Relaxed structures from a DFT study of the etch step (*O)3SiF + HF(g) + NH3(g) → (*O)2SiF2 + *OH + NH3(g) (HF breaking the Si-O back bond, with NH3 as the proton's relay) on α-cristobalite SiO2(101) with 4.9 F per nm²

They can include metastable forms, forms that only their symmetry keeps from distorting, and reference structures, such as a clean host or a free molecule. Many lattices were held, and may come from another functional. Learned potentials proposed many of the starting structures, and made any amorphous part.

A slab (9 F, 12 H, 1 N, 56 O and 32 Si atoms), relaxed in r2SCAN+rVV10 with the first 40 atoms held:
110
Lattice="12.8567 0 0 -2.0524 12.6918 0 0 0 25" pbc="T T F"
H 7.08 2.814 6
H 3.353 5.987 6
H -0.375 9.16 6
H 8.755 12.333 6
H 1.73 0.184 6.474
H 10.859 3.357 6.474
H 7.132 6.53 6.474
H 3.405 9.703 6.474
O 5.86 1.102 7.332
O 2.133 4.275 7.332
O 11.262 7.448 7.332
O 7.535 10.621 7.332
Si 6.589 2.542 7.355
Si 2.862 5.715 7.355
Si -0.866 8.888 7.355
Si 8.264 12.061 7.355
Si 2.254 0.295 7.843
O 9.267 0.518 7.774
Si 11.383 3.467 7.843
O 5.539 3.691 7.774
Si 7.656 6.64 7.843
O 1.812 6.864 7.774
Si 3.929 9.813 7.843
O 10.941 10.037 7.774
O 0 2.816 7.898
O 9.129 5.989 7.898
O 5.402 9.162 7.898
O 1.675 12.335 7.898
Si 5.232 0.017 8.345
O 2.383 1.84 8.29
Si 1.505 3.19 8.345
O 11.512 5.013 8.29
Si 10.634 6.363 8.345
O 7.785 8.186 8.29
Si 6.907 9.536 8.345
O 4.058 11.358 8.29
O 7.806 2.577 8.414
O 4.078 5.75 8.414
O 0.351 8.923 8.414
O 9.481 12.096 8.414
Si 9.107 1.725 8.831
Si 5.378 4.886 8.842
Si 1.651 8.065 8.833
Si 10.776 11.237 8.845
O 10.409 2.682 8.862
O 6.677 5.851 8.869
O 2.952 9.021 8.873
O -0.776 12.193 8.87
O 5.285 0.65 9.829
O 1.569 3.833 9.829
O 10.674 6.961 9.848
O 6.837 10.189 9.847
O 8.929 1.115 10.297
O 5.208 4.245 10.313
O 1.466 7.431 10.311
O 10.589 10.598 10.316
O 1.979 11.498 11.168
Si 4.851 0.211 11.321
O 9.729 5.018 11.344
O 5.826 8.351 11.338
O 11.314 0.652 11.439
O 0.735 1.93 11.396
Si 1.26 3.45 11.365
Si 10.289 6.528 11.358
Si 6.463 9.861 11.409
O 7.477 3.715 11.619
Si 9.769 1.077 11.678
Si 5.988 4.308 11.732
O 3.676 6.879 11.716
Si 2.193 7.509 11.744
O -0.1 9.967 11.727
Si -1.581 10.63 11.776
O 3.815 1.315 11.897
O 0.144 4.465 11.94
O 9.175 7.54 11.93
Si 1.386 10.384 12.143
Si 12.709 0.86 12.202
O 6.08 5.858 12.192
Si 5.186 7.18 12.203
O 2.318 9.063 12.219
O 7.853 9.782 12.232
O 5.433 10.785 12.225
O 6.073 0.043 12.301
O 9.782 2.572 12.304
O 2.58 3.598 12.28
Si 8.942 3.934 12.255
O 11.593 6.648 12.306
O -1.409 12.15 12.293
O 7.047 12.609 12.536
Si 3.763 2.637 12.814
O 5.142 3.46 12.806
Si -0.02 5.789 12.842
O 1.315 6.699 12.823
Si 9.04 8.891 12.802
O 10.406 9.748 12.797
Si 5.478 12.44 13.026
H 4.366 10.008 13.59
F 1.406 10.96 13.634
F 7.512 1.283 13.659
F 12.478 1.389 13.668
F 8.818 4.529 13.709
F 5.1 7.647 13.729
F 3.448 2.223 14.297
F -0.269 5.382 14.338
F 8.744 8.493 14.295
H 3.444 8.883 14.446
N 3.857 9.811 14.482
F 5.368 11.753 14.487
H 3.131 10.519 14.604
H 4.543 9.884 15.229

A slab (9 F, 12 H, 1 N, 56 O and 32 Si atoms), relaxed in r2SCAN+rVV10 with the first 40 atoms held:
110
Lattice="12.8567 0 0 -2.0524 12.6918 0 0 0 25" pbc="T T F"
H 7.08 2.814 6
H 3.353 5.987 6
H -0.375 9.16 6
H 8.755 12.333 6
H 1.73 0.184 6.474
H 10.859 3.357 6.474
H 7.132 6.53 6.474
H 3.405 9.703 6.474
O 5.86 1.102 7.332
O 2.133 4.275 7.332
O 11.262 7.448 7.332
O 7.535 10.621 7.332
Si 6.589 2.542 7.355
Si 2.862 5.715 7.355
Si -0.866 8.888 7.355
Si 8.264 12.061 7.355
Si 2.254 0.295 7.843
O 9.267 0.518 7.774
Si 11.383 3.467 7.843
O 5.539 3.691 7.774
Si 7.656 6.64 7.843
O 1.812 6.864 7.774
Si 3.929 9.813 7.843
O 10.941 10.037 7.774
O 0 2.816 7.898
O 9.129 5.989 7.898
O 5.402 9.162 7.898
O 1.675 12.335 7.898
Si 5.232 0.017 8.345
O 2.383 1.84 8.29
Si 1.505 3.19 8.345
O 11.512 5.013 8.29
Si 10.634 6.363 8.345
O 7.785 8.186 8.29
Si 6.907 9.536 8.345
O 4.058 11.358 8.29
O 7.806 2.577 8.414
O 4.078 5.75 8.414
O 0.351 8.923 8.414
O 9.481 12.096 8.414
Si 9.103 1.717 8.846
Si 5.375 4.892 8.835
Si 1.651 8.065 8.842
Si 10.778 11.239 8.842
O 10.407 2.674 8.866
O 6.681 5.843 8.869
O 2.952 9.021 8.869
O -0.771 12.191 8.868
O 1.535 3.821 9.833
O 10.682 7.017 9.823
O 6.898 10.169 9.833
O 5.295 0.618 9.854
O 8.911 1.12 10.332
O 5.136 4.262 10.298
O 1.462 7.452 10.324
O 10.57 10.655 10.33
O 0.203 2.1 11.283
Si 0.955 3.529 11.308
O 9.324 5.345 11.268
Si 10.109 6.756 11.307
O 5.804 8.323 11.338
Si 6.343 9.866 11.325
Si 4.749 0.395 11.353
O 2.051 11.613 11.449
O 3.582 1.486 11.648
O -0.098 4.679 11.717
O 9.084 7.925 11.717
O 5.16 10.862 11.736
Si 9.522 1.329 11.81
O 7.273 3.721 11.75
Si 5.785 4.356 11.771
Si 2.076 7.582 11.811
O -0.176 10.187 11.839
Si -1.662 10.819 11.811
O 10.961 0.613 11.935
O 3.568 6.966 11.882
O 9.721 2.905 12.136
Si 8.749 4.185 12.221
O 5.947 5.885 12.237
O -1.525 12.37 12.241
Si 12.478 1.002 12.308
Si 5.104 7.246 12.29
O 2.165 9.126 12.271
Si 1.324 10.492 12.334
O 2.16 3.554 12.386
O 11.327 6.757 12.371
O 7.599 9.988 12.355
O 5.879 0.649 12.48
H 4.715 10.64 12.624
Si 3.463 2.676 12.736
O 4.794 3.577 12.769
Si -0.237 5.887 12.777
O 1.101 6.782 12.814
Si 8.894 9.136 12.77
O 10.224 10.046 12.836
O 8.517 0.681 12.886
Si 7.066 0.903 13.519
F 8.72 4.734 13.695
F 12.548 1.596 13.765
F 5.151 7.734 13.794
F 1.281 10.99 13.834
F 6.969 2.357 14.115
F 3.29 2.058 14.172
F -0.453 5.31 14.22
F 8.671 8.545 14.21
H 3.681 9.33 14.237
N 4.126 10.237 14.179
H 3.496 10.909 14.6
H 4.943 10.197 14.781
F 4.877 12.667 14.779

A slab (9 F, 12 H, 1 N, 56 O and 32 Si atoms), relaxed in r2SCAN+rVV10 with the first 40 atoms held:
110
Lattice="12.8567 0 0 -2.0524 12.6918 0 0 0 25" pbc="T T F"
H 7.08 2.814 6
H 3.353 5.987 6
H -0.375 9.16 6
H 8.755 12.333 6
H 1.73 0.184 6.474
H 10.859 3.357 6.474
H 7.132 6.53 6.474
H 3.405 9.703 6.474
O 5.86 1.102 7.332
O 2.133 4.275 7.332
O 11.262 7.448 7.332
O 7.535 10.621 7.332
Si 6.589 2.542 7.355
Si 2.862 5.715 7.355
Si -0.866 8.888 7.355
Si 8.264 12.061 7.355
Si 2.254 0.295 7.843
O 9.267 0.518 7.774
Si 11.383 3.467 7.843
O 5.539 3.691 7.774
Si 7.656 6.64 7.843
O 1.812 6.864 7.774
Si 3.929 9.813 7.843
O 10.941 10.037 7.774
O 0 2.816 7.898
O 9.129 5.989 7.898
O 5.402 9.162 7.898
O 1.675 12.335 7.898
Si 5.232 0.017 8.345
O 2.383 1.84 8.29
Si 1.505 3.19 8.345
O 11.512 5.013 8.29
Si 10.634 6.363 8.345
O 7.785 8.186 8.29
Si 6.907 9.536 8.345
O 4.058 11.358 8.29
O 7.806 2.577 8.414
O 4.078 5.75 8.414
O 0.351 8.923 8.414
O 9.481 12.096 8.414
Si 9.104 1.719 8.847
Si 5.376 4.892 8.847
Si 1.649 8.065 8.844
Si 10.779 11.238 8.844
O 10.411 2.672 8.866
O 6.681 5.847 8.868
O 2.953 9.02 8.869
O -0.773 12.193 8.868
O 5.266 0.645 9.834
O 1.544 3.821 9.834
O 10.665 6.979 9.84
O 6.931 10.169 9.835
O 8.901 1.125 10.331
O 5.158 4.302 10.332
O 1.444 7.467 10.329
O 10.584 10.636 10.328
Si 4.744 0.325 11.324
O 0.325 2.053 11.311
Si 1.02 3.51 11.326
O 9.469 5.185 11.324
Si 10.143 6.648 11.333
O 5.695 8.374 11.265
Si 6.397 9.829 11.32
O 1.956 11.577 11.299
O 11.032 0.604 11.817
Si 9.54 1.224 11.816
O 3.684 1.455 11.778
O 7.297 3.793 11.778
Si 5.82 4.418 11.807
O -0.044 4.634 11.772
O 3.552 6.932 11.845
Si 2.079 7.589 11.811
O 9.071 7.773 11.775
Si -1.654 10.755 11.817
O 5.307 10.921 11.793
O -0.176 10.104 11.87
Si 12.525 0.956 12.29
O 9.648 2.756 12.306
Si 8.778 4.108 12.321
O 5.941 5.96 12.276
Si 5.058 7.298 12.28
O 2.218 9.136 12.26
Si 1.332 10.475 12.292
O -1.508 12.299 12.269
O 5.972 0.354 12.367
O 2.25 3.561 12.372
O 11.376 6.729 12.375
O 7.623 9.862 12.369
O 8.636 0.316 12.782
Si 3.545 2.703 12.787
O 4.856 3.62 12.822
Si -0.194 5.866 12.806
O 1.122 6.79 12.829
Si 8.921 9.013 12.797
O 10.23 9.95 12.814
Si 5.213 12.187 12.796
F 5.067 7.918 13.729
F 12.531 1.535 13.755
F 8.781 4.756 13.752
F 1.367 11.068 13.756
F 3.318 2.154 14.252
F 7.292 2.341 14.254
F -0.404 5.311 14.259
F 8.714 8.477 14.258
F 4.972 11.665 14.265
H 6.667 1.945 14.935
H 5.785 0.257 15.755
H 4.77 1.546 15.758
N 5.733 1.26 15.903
H 5.975 1.444 16.87

A slab (9 F, 12 H, 1 N, 56 O and 32 Si atoms), relaxed in r2SCAN+rVV10 with the first 40 atoms held:
110
Lattice="12.8567 0 0 -2.0524 12.6918 0 0 0 25" pbc="T T F"
H 7.08 2.814 6
H 3.353 5.987 6
H -0.375 9.16 6
H 8.755 12.333 6
H 1.73 0.184 6.474
H 10.859 3.357 6.474
H 7.132 6.53 6.474
H 3.405 9.703 6.474
O 5.86 1.102 7.332
O 2.133 4.275 7.332
O 11.262 7.448 7.332
O 7.535 10.621 7.332
Si 6.589 2.542 7.355
Si 2.862 5.715 7.355
Si -0.866 8.888 7.355
Si 8.264 12.061 7.355
Si 2.254 0.295 7.843
O 9.267 0.518 7.774
Si 11.383 3.467 7.843
O 5.539 3.691 7.774
Si 7.656 6.64 7.843
O 1.812 6.864 7.774
Si 3.929 9.813 7.843
O 10.941 10.037 7.774
O 0 2.816 7.898
O 9.129 5.989 7.898
O 5.402 9.162 7.898
O 1.675 12.335 7.898
Si 5.232 0.017 8.345
O 2.383 1.84 8.29
Si 1.505 3.19 8.345
O 11.512 5.013 8.29
Si 10.634 6.363 8.345
O 7.785 8.186 8.29
Si 6.907 9.536 8.345
O 4.058 11.358 8.29
O 7.806 2.577 8.414
O 4.078 5.75 8.414
O 0.351 8.923 8.414
O 9.481 12.096 8.414
Si 9.102 1.72 8.842
Si 5.376 4.891 8.848
Si 1.65 8.064 8.846
Si 10.779 11.239 8.845
O 10.411 2.671 8.869
O 6.681 5.846 8.867
O 2.953 9.02 8.869
O -0.773 12.194 8.869
O 5.263 0.647 9.832
O 1.547 3.816 9.835
O 10.673 6.987 9.836
O 6.933 10.17 9.834
O 8.884 1.125 10.324
O 5.167 4.3 10.332
O 1.45 7.464 10.332
O 10.581 10.644 10.332
Si 4.775 0.335 11.338
O 0.369 2.04 11.339
Si 1.055 3.503 11.337
O 9.493 5.175 11.302
Si 10.159 6.644 11.328
O 5.71 8.385 11.285
Si 6.414 9.839 11.328
O 2.003 11.578 11.332
O 11.049 0.6 11.751
Si 9.555 1.215 11.79
O 3.71 1.454 11.802
O 7.317 3.797 11.769
Si 5.833 4.417 11.806
O -0.027 4.613 11.785
O 3.567 6.932 11.839
Si 2.092 7.584 11.812
O 9.079 7.753 11.785
O -0.153 10.115 11.832
Si -1.637 10.747 11.813
O 5.341 10.938 11.812
O 6.028 0.386 12.347
Si 12.526 0.942 12.279
O 9.679 2.748 12.289
Si 8.801 4.099 12.294
O 5.961 5.962 12.265
Si 5.071 7.296 12.286
O 2.226 9.128 12.266
Si 1.347 10.473 12.3
O -1.512 12.285 12.299
O 2.289 3.57 12.37
O 11.393 6.718 12.369
O 7.657 9.867 12.359
O 8.683 0.322 12.796
Si 3.574 2.701 12.819
O 4.887 3.618 12.83
Si -0.177 5.856 12.803
O 1.139 6.777 12.83
Si 8.942 9.003 12.795
O 10.266 9.918 12.811
Si 5.241 12.206 12.818
F 8.847 4.73 13.738
F 5.075 7.896 13.742
F 12.435 1.519 13.75
F 1.332 11.038 13.77
F 3.323 2.171 14.274
F 7.37 2.334 14.255
F -0.408 5.303 14.258
F 8.726 8.476 14.258
F 5.013 11.689 14.282
H 8.205 2.276 14.804
H 10.305 2.532 15.041
N 9.512 2.219 15.594
H 9.723 1.282 15.92
H 9.46 2.823 16.407

A slab (9 F, 12 H, 1 N, 56 O and 32 Si atoms), relaxed in r2SCAN+rVV10 with the first 40 atoms held:
110
Lattice="12.8567 0 0 -2.0524 12.6918 0 0 0 25" pbc="T T F"
H 7.08 2.814 6
H 3.353 5.987 6
H -0.375 9.16 6
H 8.755 12.333 6
H 1.73 0.184 6.474
H 10.859 3.357 6.474
H 7.132 6.53 6.474
H 3.405 9.703 6.474
O 5.86 1.102 7.332
O 2.133 4.275 7.332
O 11.262 7.448 7.332
O 7.535 10.621 7.332
Si 6.589 2.542 7.355
Si 2.862 5.715 7.355
Si -0.866 8.888 7.355
Si 8.264 12.061 7.355
Si 2.254 0.295 7.843
O 9.267 0.518 7.774
Si 11.383 3.467 7.843
O 5.539 3.691 7.774
Si 7.656 6.64 7.843
O 1.812 6.864 7.774
Si 3.929 9.813 7.843
O 10.941 10.037 7.774
O 0 2.816 7.898
O 9.129 5.989 7.898
O 5.402 9.162 7.898
O 1.675 12.335 7.898
Si 5.232 0.017 8.345
O 2.383 1.84 8.29
Si 1.505 3.19 8.345
O 11.512 5.013 8.29
Si 10.634 6.363 8.345
O 7.785 8.186 8.29
Si 6.907 9.536 8.345
O 4.058 11.358 8.29
O 7.806 2.577 8.414
O 4.078 5.75 8.414
O 0.351 8.923 8.414
O 9.481 12.096 8.414
Si 5.377 4.892 8.846
Si 1.65 8.066 8.844
Si 10.778 11.238 8.842
Si 9.108 1.716 8.852
O 10.406 2.68 8.862
O 6.68 5.849 8.868
O 2.954 9.02 8.868
O -0.773 12.191 8.868
O 5.252 0.637 9.839
O 1.531 3.826 9.831
O 10.656 6.996 9.834
O 6.937 10.163 9.835
O 8.948 1.1 10.33
O 5.167 4.307 10.334
O 1.442 7.475 10.329
O 10.566 10.633 10.323
Si 4.636 0.388 11.309
O 0.146 2.171 11.3
Si 0.931 3.583 11.309
O 9.255 5.367 11.324
Si 10.064 6.761 11.316
O 5.585 8.477 11.303
Si 6.328 9.912 11.304
O 1.792 11.668 11.291
O 3.62 1.583 11.683
O -0.087 4.777 11.685
O 9.059 7.972 11.691
O 5.273 11.076 11.669
Si 9.497 1.32 11.849
Si 5.744 4.474 11.836
Si 2.019 7.66 11.828
Si -1.709 10.84 11.816
O 7.205 3.808 11.948
O 3.482 6.992 11.943
O 10.957 0.642 12.006
O -0.265 10.132 11.952
O 9.636 2.901 12.119
O 5.89 6.034 12.239
O 2.169 9.224 12.209
O -1.527 12.401 12.167
Si 12.483 1.04 12.325
Si 8.725 4.203 12.31
Si 5 7.368 12.317
Si 1.252 10.541 12.307
O 5.811 0.378 12.417
O 2.125 3.601 12.395
O 11.257 6.779 12.402
O 7.511 9.961 12.408
Si 5.113 12.269 12.748
O 8.43 0.551 12.775
Si 3.443 2.759 12.778
O 4.729 3.722 12.834
Si -0.273 5.946 12.783
O 1.007 6.921 12.837
Si 8.852 9.144 12.775
O 10.111 10.148 12.846
F -0.158 1.566 13.788
F 8.812 4.744 13.783
F 5.078 7.954 13.777
F 1.334 11.112 13.773
F 3.253 2.128 14.201
F -0.454 5.324 14.209
F 8.672 8.545 14.217
F 4.998 11.63 14.184
F 10.036 1.746 14.626
H 8.967 11.533 14.833
H 10.119 0.805 14.918
H 7.343 11.484 15.045
N 8.188 11.986 15.302
H 8.325 11.853 16.298

A slab (9 F, 12 H, 1 N, 56 O and 32 Si atoms), relaxed in r2SCAN+rVV10 with the first 40 atoms held:
110
Lattice="12.8567 0 0 -2.0524 12.6918 0 0 0 25" pbc="T T F"
H 7.08 2.814 6
H 3.353 5.987 6
H -0.375 9.16 6
H 8.755 12.333 6
H 1.73 0.184 6.474
H 10.859 3.357 6.474
H 7.132 6.53 6.474
H 3.405 9.703 6.474
O 5.86 1.102 7.332
O 2.133 4.275 7.332
O 11.262 7.448 7.332
O 7.535 10.621 7.332
Si 6.589 2.542 7.355
Si 2.862 5.715 7.355
Si -0.866 8.888 7.355
Si 8.264 12.061 7.355
Si 2.254 0.295 7.843
O 9.267 0.518 7.774
Si 11.383 3.467 7.843
O 5.539 3.691 7.774
Si 7.656 6.64 7.843
O 1.812 6.864 7.774
Si 3.929 9.813 7.843
O 10.941 10.037 7.774
O 0 2.816 7.898
O 9.129 5.989 7.898
O 5.402 9.162 7.898
O 1.675 12.335 7.898
Si 5.232 0.017 8.345
O 2.383 1.84 8.29
Si 1.505 3.19 8.345
O 11.512 5.013 8.29
Si 10.634 6.363 8.345
O 7.785 8.186 8.29
Si 6.907 9.536 8.345
O 4.058 11.358 8.29
O 7.806 2.577 8.414
O 4.078 5.75 8.414
O 0.351 8.923 8.414
O 9.481 12.096 8.414
Si 9.103 1.718 8.847
Si 5.377 4.892 8.844
Si 1.65 8.065 8.845
Si 10.779 11.239 8.847
O 10.408 2.673 8.867
O 6.681 5.848 8.869
O 2.954 9.021 8.868
O -0.772 12.191 8.867
O 5.268 0.648 9.834
O 1.529 3.802 9.842
O 10.661 6.993 9.835
O 6.942 10.166 9.834
O 8.882 1.13 10.331
O 5.173 4.297 10.331
O 1.459 7.463 10.33
O 10.572 10.645 10.33
Si 4.724 0.345 11.322
O 0.308 2.031 11.339
Si 0.997 3.489 11.336
O 9.409 5.211 11.271
Si 10.113 6.665 11.317
O 5.646 8.416 11.274
Si 6.395 9.85 11.316
O 1.954 11.59 11.3
O 11.004 0.611 11.796
Si 9.53 1.248 11.812
O 3.67 1.485 11.756
Si 5.799 4.428 11.815
O -0.065 4.627 11.767
Si 2.062 7.597 11.824
O 9.025 7.767 11.769
O -0.174 10.121 11.843
Si -1.662 10.751 11.82
O 5.342 10.989 11.761
O 7.27 3.769 11.864
O 3.536 6.94 11.908
Si 12.485 0.941 12.328
O 9.663 2.792 12.27
Si 8.78 4.131 12.288
O 5.939 5.979 12.254
Si 5.051 7.317 12.29
O 2.21 9.146 12.259
Si 1.323 10.489 12.29
O -1.546 12.286 12.301
O 5.941 0.38 12.382
O 2.226 3.566 12.383
O 11.329 6.703 12.377
O 7.605 9.856 12.38
O 8.546 0.467 12.818
Si 3.519 2.707 12.802
O 4.831 3.639 12.83
Si -0.223 5.858 12.799
O 1.078 6.806 12.82
Si 8.915 9.015 12.794
O 10.269 9.865 12.787
Si 5.195 12.225 12.787
F 8.802 4.746 13.739
F 5.123 7.927 13.748
F 12.485 1.567 13.768
F 1.347 11.069 13.754
F 4.98 11.655 14.242
F 3.317 2.139 14.25
F -0.426 5.31 14.255
F 8.691 8.466 14.254
F 8.811 11.844 14.294
H 8.172 11.351 14.89
H 6.626 9.941 15.204
N 7.229 10.537 15.761
H 6.626 11.12 16.33
H 7.761 9.931 16.377

A slab (9 F, 9 H, 56 O and 32 Si atoms), relaxed in r2SCAN+rVV10 with the first 40 atoms held:
106
Lattice="12.8567 0 0 -2.0524 12.6918 0 0 0 25" pbc="T T F"
H 7.08 2.814 6
H 3.353 5.987 6
H -0.375 9.16 6
H 8.755 12.333 6
H 1.73 0.184 6.474
H 10.859 3.357 6.474
H 7.132 6.53 6.474
H 3.405 9.703 6.474
O 5.86 1.102 7.332
O 2.133 4.275 7.332
O 11.262 7.448 7.332
O 7.535 10.621 7.332
Si 6.589 2.542 7.355
Si 2.862 5.715 7.355
Si -0.866 8.888 7.355
Si 8.264 12.061 7.355
Si 2.254 0.295 7.843
O 9.267 0.518 7.774
Si 11.383 3.467 7.843
O 5.539 3.691 7.774
Si 7.656 6.64 7.843
O 1.812 6.864 7.774
Si 3.929 9.813 7.843
O 10.941 10.037 7.774
O 0 2.816 7.898
O 9.129 5.989 7.898
O 5.402 9.162 7.898
O 1.675 12.335 7.898
Si 5.232 0.017 8.345
O 2.383 1.84 8.29
Si 1.505 3.19 8.345
O 11.512 5.013 8.29
Si 10.634 6.363 8.345
O 7.785 8.186 8.29
Si 6.907 9.536 8.345
O 4.058 11.358 8.29
O 7.806 2.577 8.414
O 4.078 5.75 8.414
O 0.351 8.923 8.414
O 9.481 12.096 8.414
Si 9.103 1.717 8.848
Si 5.378 4.891 8.847
Si 1.65 8.066 8.844
Si 10.78 11.239 8.843
O 10.407 2.674 8.866
O 6.682 5.845 8.867
O 2.955 9.022 8.872
O -0.771 12.193 8.867
O 5.257 0.642 9.835
O 1.529 3.821 9.833
O 10.653 6.991 9.835
O 6.943 10.156 9.833
O 8.897 1.12 10.33
O 5.173 4.296 10.332
O 1.448 7.484 10.335
O 10.59 10.644 10.329
Si 4.692 0.434 11.327
O 0.155 2.157 11.31
Si 0.933 3.573 11.312
O 9.281 5.346 11.337
Si 10.065 6.761 11.321
O 5.708 8.332 11.283
Si 6.323 9.837 11.291
O 1.998 11.644 11.425
O 3.545 1.533 11.636
O 5.124 10.883 11.603
O -0.086 4.765 11.688
O 9.048 7.954 11.696
Si 9.487 1.304 11.821
Si 5.756 4.399 11.838
Si 2.049 7.639 11.828
H 4.28 10.48 11.84
Si -1.683 10.838 11.824
O 10.944 0.616 11.929
O 7.233 3.749 11.913
O 3.513 6.967 11.908
O -0.202 10.189 11.92
O 9.668 2.876 12.175
O 2.215 9.201 12.237
O -1.535 12.399 12.209
Si 12.453 1.023 12.31
Si 8.737 4.181 12.307
O 5.888 5.934 12.316
Si 5.039 7.293 12.316
O 5.862 0.659 12.399
O 2.129 3.592 12.398
O 11.276 6.786 12.391
O 7.522 9.978 12.367
Si 1.306 10.532 12.362
Si 3.423 2.701 12.753
O 4.749 3.606 12.808
Si -0.263 5.945 12.777
O 1.033 6.901 12.834
Si 8.849 9.152 12.766
O 10.155 10.096 12.825
O 8.496 0.58 12.855
Si 7.027 0.513 13.487
F 12.521 1.583 13.779
F 8.785 4.71 13.787
F 5.073 7.936 13.753
F 1.33 11.042 13.848
F 3.228 2.05 14.167
F -0.456 5.323 14.203
F 8.649 8.542 14.197
F 4.799 11.874 14.296
F 6.875 1.708 14.497
